Relaxed surfaces of HfZr3Se2 (P4mm)

Miller indices refer to the conventional cell with roughly a = 3.8 Å, c = 9.0 Å. A slab's termination, or an adsorbate's site, needn't be the most stable one. Unless it was free, the lattice is the bulk crystal's, which may come from another functional.

A (001) slab (2 Hf, 4 Se and 6 Zr atoms), relaxed in r2SCAN with the first 4 atoms held:
12
Lattice="3.7803 0 0 0 3.7803 0 0 0 30.7589" pbc="T T F"
Zr 0 0 13.42
Se 1.89 1.89 14.248
Se 0 0 16.511
Zr 1.89 1.89 17.324
Se 0 0 7.425
Zr 1.89 1.89 8.342
Hf 0 0 10.254
Zr 1.89 1.89 11.458
Hf 0 0 19.284
Zr 1.89 1.89 20.49
Zr 0 0 22.404
Se 1.89 1.89 23.336

A (110) slab (5 Hf, 10 Se and 15 Zr atoms), relaxed in r2SCAN:
30
Lattice="5.3461 0 0 0 9.0112 0 0 0 25.6923" pbc="T T F"
Se 0 3.299 7.326
Se 2.673 5.719 7.332
Zr 0 0.566 7.502
Hf 2.673 8.426 7.558
Zr 2.673 2.568 7.669
Zr 0 6.43 7.661
Zr 0 2.584 10.141
Zr 2.673 6.405 10.146
Zr 2.673 0.615 10.21
Se 2.673 3.401 10.202
Se 0 5.612 10.203
Hf 0 8.384 10.196
Zr 0 0.581 12.846
Zr 2.673 2.558 12.846
Se 0 3.367 12.846
Se 2.673 5.627 12.846
Zr 0 6.429 12.846
Hf 2.673 8.397 12.846
Zr 2.673 0.615 15.482
Se 2.673 3.401 15.49
Se 0 5.612 15.489
Zr 2.673 6.405 15.547
Hf 0 8.384 15.496
Zr 0 2.584 15.551
Zr 2.673 2.568 18.023
Zr 0 6.43 18.031
Hf 2.673 8.426 18.134
Zr 0 0.566 18.19
Se 0 3.299 18.366
Se 2.673 5.719 18.361

A (210) slab (14 Hf, 28 Se and 42 Zr atoms), relaxed in r2SCAN:
84
Lattice="8.453 0 0 0 18.0224 0 0 0 26.8342" pbc="T T F"
Zr 0.626 1.778 7.921
Zr 0.934 17.044 7.855
Se 3.522 12.387 8.12
Se 3.279 3.197 8.203
Se 1.378 7.994 8.253
Hf 3.438 0.499 8.441
Zr 3.393 15.45 8.615
Zr 3.448 6.294 8.68
Hf 3.415 9.802 8.73
Se 6.056 5.616 8.939
Se 6.031 14.769 9.095
Zr 6.134 17.488 9.083
Zr 5.919 8.345 9.197
Zr 5.907 2.584 9.272
Zr 5.866 11.707 9.349
Se 0.006 12.345 9.858
Se 8.429 3.36 10.042
Hf 0.133 9.667 10.012
Zr 0.026 6.351 10.085
Zr 0.086 15.374 10.142
Hf 0.027 0.556 10.361
Zr 2.555 11.761 10.761
Zr 2.514 2.521 10.936
Se 2.486 5.37 10.921
Zr 2.585 8.111 10.916
Se 2.587 14.631 10.994
Zr 2.573 17.391 11.034
Zr 5.038 6.249 11.638
Hf 4.937 9.756 11.563
Hf 5.13 0.575 11.738
Se 5.066 3.313 11.753
Se 5.087 12.494 11.761
Zr 5.141 15.44 11.761
Zr 7.505 8.37 12.454
Zr 7.622 11.603 12.503
Zr 7.628 2.591 12.629
Se 7.574 5.601 12.564
Se 7.634 14.575 12.609
Zr 7.622 17.341 12.764
Hf 1.674 9.627 13.23
Zr 1.679 6.384 13.345
Se 1.69 12.367 13.352
Se 1.692 3.356 13.483
Zr 1.702 15.395 13.489
Hf 1.707 0.616 13.604
Zr 4.212 8.33 14.071
Se 4.201 5.564 14.225
Zr 4.206 11.603 14.206
Zr 4.212 2.592 14.331
Se 4.26 14.613 14.27
Zr 4.329 17.381 14.381
Se 6.747 3.483 15.073
Zr 6.693 6.428 15.073
Hf 6.704 9.586 15.096
Se 6.768 12.324 15.081
Zr 6.796 15.26 15.196
Hf 6.898 0.745 15.271
Se 0.794 5.62 15.84
Zr 0.808 8.38 15.8
Zr 0.867 11.532 15.898
Se 0.895 14.381 15.913
Zr 0.796 17.122 15.919
Zr 0.827 2.75 16.073
Hf 3.355 9.568 16.474
Zr 3.295 6.363 16.692
Zr 3.355 15.363 16.749
Hf 3.248 0.656 16.822
Se 3.405 12.371 16.792
Se 3.375 3.334 16.976
Zr 5.969 2.695 17.485
Zr 5.927 11.595 17.562
Zr 5.915 17.356 17.637
Se 5.803 5.758 17.739
Zr 5.701 8.477 17.751
Se 5.778 14.627 17.895
Hf 8.419 0.791 18.105
Zr 8.442 6.438 18.219
Zr 8.386 15.305 18.154
Hf 8.396 9.51 18.393
Se 0.102 12.208 18.632
Se 2.003 17.006 18.581
Se 8.312 3.376 18.714
Zr 2.756 10.789 18.914
Zr 2.447 8.033 18.979

A (111) slab (5 Hf, 10 Se and 15 Zr atoms), relaxed in r2SCAN with the first 10 atoms held:
30
Lattice="5.3461 0 0 2.6731 9.3993 0 0 0 27.1697" pbc="T T F"
Zr 5.346 0.921 11.746
Se 2.673 1.715 11.982
Se 5.346 3.885 12.625
Zr 2.673 4.664 12.857
Hf 5.346 6.545 13.415
Zr 2.673 7.674 13.749
Zr 2.673 0.161 14.309
Se 5.346 0.955 14.544
Se 2.673 3.125 15.188
Zr 5.346 3.904 15.419
Se 5.346 5.648 7.377
Zr 2.673 6.288 7.928
Hf 5.346 8.15 8.329
Zr 2.673 9.242 8.652
Zr 2.673 1.672 9.335
Se 5.346 2.469 9.273
Se 2.673 4.617 10.041
Zr 5.346 5.367 10.226
Hf 2.673 7.278 10.87
Zr 5.346 8.442 11.23
Hf 2.673 5.783 15.953
Zr 5.346 6.956 16.286
Zr 2.673 8.858 16.94
Se 2.673 0.23 17.137
Zr 2.673 3.157 17.842
Se 5.346 2.379 17.896
Hf 5.346 4.993 18.466
Zr 2.673 6.058 18.891
Zr 5.346 7.937 19.229
Se 2.673 8.608 19.797

A (112) slab (5 Hf, 10 Se and 15 Zr atoms), relaxed in r2SCAN with the first 12 atoms held:
30
Lattice="5.3461 0 0 0 10.4777 0 0 0 27.6386" pbc="T T F"
Zr 0 6.884 11.816
Se 0 2.121 12.098
Zr 2.673 2.82 12.513
Zr 2.673 8.576 12.82
Se 0 9.288 13.242
Hf 0 4.508 13.514
Zr 2.673 5.52 14.114
Se 2.673 0.757 14.397
Zr 0 1.456 14.812
Zr 0 7.212 15.118
Se 2.673 7.924 15.541
Hf 2.673 3.144 15.813
Se 0 5.001 7.51
Zr 2.673 5.58 8.152
Hf 0 7.3 8.939
Zr 2.673 8.294 9.515
Se 2.673 3.468 9.798
Zr 0 4.203 10.213
Zr 0 9.878 10.657
Se 2.673 0.176 10.829
Hf 2.673 5.865 11.226
Zr 0 4.185 16.396
Se 0 9.877 16.814
Zr 2.673 0.15 16.983
Zr 2.673 5.822 17.416
Se 0 6.59 17.847
Hf 0 1.768 18.059
Zr 2.673 2.706 18.728
Zr 0 4.464 19.47
Se 2.673 5.049 20.135

A (321) slab (11 Hf, 22 Se and 33 Zr atoms), relaxed in r2SCAN with the first 26 atoms held:
66
Lattice="10.4777 0 0 3.6583 11.8013 0 0 0 26.5253" pbc="T T F"
Se 12.015 5.732 11.051
Se 4.848 4.618 11.31
Hf 9.628 4.353 11.372
Zr 6.924 2.79 11.735
Zr 2.202 3.089 11.666
Zr 9.98 1.529 12.029
Se 4.265 1.254 12.092
Se 7.576 0.139 12.352
Hf 5.537 11.676 12.413
Zr 8.588 10.412 12.707
Zr 13.31 10.113 12.777
Se 10.651 8.577 13.134
Zr 5.888 8.852 13.07
Se 3.484 7.462 13.393
Hf 8.264 7.198 13.455
Zr 11.316 5.933 13.749
Zr 5.56 5.635 13.818
Zr 8.616 4.373 14.111
Se 2.901 4.098 14.175
Se 6.212 2.984 14.434
Hf 10.992 2.719 14.496
Zr 3.566 1.455 14.79
Zr 8.287 1.156 14.86
Se 9.287 11.421 15.217
Zr 4.524 11.696 15.153
Se 12.598 10.307 15.476
Se 10.507 7.114 7.717
Se 3.495 6.1 8.018
Zr 5.747 7.466 8.049
Zr 8.446 8.762 7.96
Hf 8.173 5.812 8.224
Zr 11.371 4.761 8.669
Se 2.832 2.761 8.82
Zr 5.465 4.338 8.773
Zr 8.62 3.102 8.91
Se 6.262 1.72 9.033
Hf 0.504 1.478 9.294
Zr 3.567 0.254 9.685
Zr 4.56 10.431 9.846
Zr 11.957 11.799 9.784
Se 9.296 10.266 10.036
Se 12.65 9.158 10.153
Hf 6.891 8.833 10.435
Zr 10.058 7.626 10.525
Zr 4.112 7.211 10.653
Zr 7.212 6.013 10.962
Hf 6.94 10.031 15.611
Zr 10.044 8.844 15.868
Zr 4.089 8.423 15.99
Zr 7.247 7.196 16.105
Se 11.963 6.89 16.366
Se 4.824 5.764 16.509
Hf 9.597 5.614 16.634
Zr 2.178 4.257 16.747
Zr 6.917 3.987 16.828
Zr 9.991 2.782 17.276
Se 4.203 2.513 17.485
Hf 1.866 1.135 17.576
Se 7.645 1.485 17.724
Zr 8.694 11.719 17.757
Zr 13.25 11.291 17.851
Hf 8.381 8.656 18.405
Zr 5.964 10.266 18.398
Zr 5.697 7.332 18.547
Se 10.654 9.93 18.513
Se 3.585 8.91 18.78

A (320) slab (11 Hf, 22 Se and 33 Zr atoms), relaxed in r2SCAN with the first 24 atoms held:
66
Lattice="9.0112 0 0 0 13.63 0 0 0 26.0089" pbc="T T F"
Zr 0.579 4.718 11.17
Se 3.374 4.718 11.17
Zr 6.451 4.718 11.17
Zr 2.547 7.339 11.694
Se 5.638 7.339 11.694
Hf 8.413 7.339 11.694
Zr 0.579 9.96 12.218
Se 3.374 9.96 12.218
Zr 6.451 9.96 12.218
Zr 2.547 12.582 12.742
Se 5.638 12.582 12.742
Hf 8.413 12.582 12.742
Zr 0.579 1.573 13.267
Se 3.374 1.573 13.267
Zr 6.451 1.573 13.267
Zr 2.547 4.194 13.791
Se 5.638 4.194 13.791
Hf 8.413 4.194 13.791
Zr 0.579 6.815 14.315
Se 3.374 6.815 14.315
Zr 6.451 6.815 14.315
Zr 2.547 9.436 14.839
Se 5.638 9.436 14.839
Hf 8.413 9.436 14.839
Se 5.624 0.074 7.365
Hf 8.277 0.192 7.763
Se 3.308 2.865 7.792
Zr 2.572 0.324 7.864
Zr 0.541 2.713 7.985
Zr 6.315 2.616 8.181
Se 5.709 5.312 8.398
Hf 8.405 5.282 8.594
Zr 2.547 5.271 8.7
Se 3.279 7.92 8.901
Zr 0.544 7.893 9.03
Zr 6.449 7.843 9.203
Se 5.705 10.462 9.484
Hf 8.416 10.54 9.556
Zr 2.541 10.461 9.708
Zr 6.371 13.108 10.074
Se 3.427 13.043 10.191
Zr 0.644 13.117 10.173
Hf 8.358 2.049 10.59
Zr 2.671 2.098 10.57
Se 5.6 2.107 10.693
Se 3.412 12.054 15.326
Zr 0.638 12.087 15.369
Zr 6.335 12.059 15.445
Hf 8.386 1.026 15.826
Se 5.602 1.115 15.818
Zr 2.608 1.054 15.938
Zr 6.462 3.703 16.31
Zr 0.569 3.612 16.498
Se 3.304 3.7 16.526
Zr 2.553 6.327 16.8
Hf 8.446 6.281 16.934
Se 5.732 6.242 17.104
Zr 6.444 8.892 17.315
Zr 0.586 8.881 17.463
Se 3.308 8.85 17.62
Zr 2.65 11.54 17.817
Hf 8.466 11.492 17.949
Zr 6.441 0.218 18.147
Se 5.731 11.301 18.224
Zr 0.709 0.434 18.351
Se 3.389 0.43 18.644

A (310) slab (9 Hf, 18 Se and 27 Zr atoms), relaxed in r2SCAN:
54
Lattice="9.0112 0 0 0 11.9543 0 0 0 24.5634" pbc="T T F"
Se 5.632 4.869 7.388
Se 3.384 10.875 7.384
Zr 0.733 10.784 7.633
Hf 8.266 4.968 7.772
Zr 6.612 10.698 7.791
Zr 2.379 4.978 7.954
Zr 0.412 7.599 8.354
Se 3.208 7.381 8.523
Se 5.753 1.201 8.612
Hf 8.464 1.193 8.741
Zr 6.281 7.173 8.783
Zr 2.62 1.078 8.881
Zr 6.399 3.602 9.824
Zr 0.614 3.532 9.933
Se 3.421 3.487 9.92
Zr 2.604 9.62 9.899
Se 5.575 9.548 9.956
Hf 8.352 9.612 10.012
Hf 8.414 6.066 10.833
Zr 2.682 5.999 10.957
Se 5.639 5.96 11.099
Zr 6.442 11.952 11.114
Zr 0.643 11.903 11.221
Se 3.423 11.93 11.174
Zr 2.612 2.391 12.282
Se 5.666 2.391 12.282
Hf 8.415 2.391 12.282
Zr 0.645 8.368 12.282
Se 3.39 8.368 12.282
Zr 6.376 8.368 12.282
Zr 0.643 4.833 13.342
Se 3.423 4.806 13.389
Zr 6.442 4.784 13.449
Se 5.639 10.777 13.465
Zr 2.682 10.737 13.606
Hf 8.414 10.67 13.73
Zr 0.614 1.25 14.63
Se 3.421 1.295 14.643
Hf 8.352 7.124 14.551
Se 5.575 7.188 14.608
Zr 6.399 1.18 14.739
Zr 2.604 7.116 14.664
Zr 2.62 3.704 15.682
Hf 8.464 3.588 15.823
Zr 6.281 9.563 15.78
Se 5.753 3.581 15.951
Se 3.208 9.355 16.04
Zr 0.412 9.137 16.209
Zr 2.379 11.758 16.609
Zr 6.612 6.038 16.772
Hf 8.266 11.768 16.792
Zr 0.733 5.952 16.931
Se 3.384 5.861 17.179
Se 5.632 11.867 17.176

A (113) slab (6 Hf, 12 Se and 18 Zr atoms), relaxed in r2SCAN with the first 18 atoms held:
36
Lattice="5.3461 0 0 2.6731 12.0627 0 0 0 29.4701" pbc="T T F"
Zr 2.673 1.265 12.034
Se 2.673 9.252 11.986
Zr 5.346 5.387 12.124
Hf 5.346 2.731 13.339
Zr 2.673 6.857 13.432
Se 5.346 10.943 13.491
Se 5.346 7.475 13.983
Zr 2.673 11.551 14.031
Zr 2.673 3.61 14.121
Hf 2.673 0.954 15.335
Zr 5.346 5.08 15.429
Se 2.673 9.166 15.487
Se 2.673 5.698 15.98
Zr 5.346 9.774 16.028
Zr 5.346 1.833 16.118
Hf 2.673 11.239 17.332
Zr 2.673 3.303 17.426
Se 5.346 7.389 17.484
Se 5.346 4.352 7.557
Zr 2.673 4.782 8.312
Hf 5.346 6.357 9.382
Se 2.673 2.355 9.507
Zr 5.346 3.051 10.044
Zr 2.673 7.221 10.152
Se 5.346 0.645 11.447
Hf 2.673 4.492 11.357
Zr 5.346 8.555 11.566
Zr 2.673 8.07 17.899
Se 5.346 3.931 18.02
Zr 2.673 0.099 18.097
Hf 5.346 9.452 19.249
Zr 5.346 1.514 19.413
Se 2.673 2.24 19.973
Zr 2.673 10.234 20.11
Zr 5.346 11.858 21.137
Se 5.346 0.233 21.913

A (312) slab (10 Hf, 20 Se and 30 Zr atoms), relaxed in r2SCAN with the first 24 atoms held:
60
Lattice="10.4777 0 0 -5.4556 10.6368 0 0 0 27.8642" pbc="T T F"
Zr 6.884 3.531 11.771
Se 2.121 3.775 11.913
Zr 0.092 9.452 12.122
Zr -4.629 9.717 12.276
Se -1.19 4.764 12.488
Hf 4.508 4.999 12.625
Zr 8.248 0.2 12.927
Se 3.485 0.444 13.069
Zr 1.456 6.121 13.277
Zr -3.265 6.386 13.431
Se 0.174 1.433 13.644
Hf 5.872 1.668 13.78
Zr 4.156 7.506 14.082
Se -0.607 7.75 14.224
Zr 2.82 2.79 14.433
Zr 8.576 3.055 14.587
Se -3.917 8.739 14.799
Hf 1.78 8.974 14.936
Zr 5.52 4.175 15.238
Se 0.757 4.419 15.38
Zr -1.271 10.096 15.588
Zr 4.485 10.361 15.742
Se -2.553 5.408 15.955
Hf 3.144 5.643 16.091
Zr 5.715 1.673 8.007
Se 3.649 3.351 8.289
Zr 8.413 2.914 8.501
Se 0.158 4.277 8.86
Hf 5.956 4.454 9.146
Zr 1.701 9.031 9.051
Zr 4.272 10.358 9.538
Se -0.556 10.388 9.629
Zr 2.757 5.368 9.865
Se 1.549 0.775 10.142
Zr -1.864 5.686 10.106
Hf 7.264 1.059 10.445
Zr 5.447 6.946 10.527
Se 0.724 7.078 10.731
Zr 4.062 2.093 10.857
Zr -0.427 2.474 11.132
Se -2.649 8.047 11.256
Hf 3.103 8.319 11.489
Zr 6.944 0.866 16.396
Se 2.236 1.134 16.6
Zr -0.034 6.67 16.72
Zr 5.993 7.12 17.021
Se 9.342 2.125 17.121
Hf 4.595 2.246 17.322
Zr 2.892 8.168 17.44
Zr 1.424 3.477 17.75
Se -1.984 8.411 17.752
Zr 7.297 3.824 18
Hf 0.348 9.383 18.161
Se 5.228 9.503 18.279
Zr 4.111 4.692 18.75
Zr 8.385 0.192 18.801
Se -0.577 4.919 19.034
Hf 1.684 6.205 19.199
Se 6.434 5.864 19.568
Zr 4.38 7.535 19.851

A (211) slab (7 Hf, 14 Se and 21 Zr atoms), relaxed in r2SCAN with the first 16 atoms held:
42
Lattice="8.453 0 0 -3.3812 9.1684 0 0 0 26.7421" pbc="T T F"
Zr 5.917 0.834 11.402
Se 0 4.874 11.504
Se 2.536 7.255 11.918
Hf 0 2.147 12.016
Zr 2.536 4.231 12.485
Zr 5.072 8.224 12.596
Zr 2.536 1.145 13.064
Se 5.072 5.186 13.166
Se -0.845 7.566 13.579
Hf 5.072 2.458 13.677
Zr -0.845 4.543 14.146
Zr 1.691 8.536 14.257
Zr 7.608 1.457 14.725
Se 1.691 5.498 14.827
Se 4.226 7.878 15.241
Hf 1.691 2.77 15.339
Zr 4.383 3.009 7.971
Se 6.863 4.008 8.025
Zr 4.273 0.024 8.291
Se 0.99 6.563 8.405
Hf 6.856 1.39 8.683
Zr 0.825 3.687 9.241
Zr 3.358 7.573 9.428
Zr 0.973 0.522 9.671
Se 3.355 4.605 9.876
Se -2.525 7.01 10.155
Hf 3.399 1.857 10.461
Zr 5.924 4.019 10.754
Zr 0.02 7.812 10.911
Zr 4.205 4.968 15.823
Zr -1.697 8.746 15.981
Zr 4.212 1.72 16.298
Se -1.709 5.743 16.58
Se 0.872 8.137 16.888
Hf 6.641 3.076 17.034
Zr 0.856 5.203 17.314
Zr 3.41 9.07 17.492
Zr 0.728 2.205 18.099
Se 3.259 6.177 18.339
Hf 3.272 3.574 18.37
Se -2.619 8.712 18.701
Zr 3.229 0.589 18.779
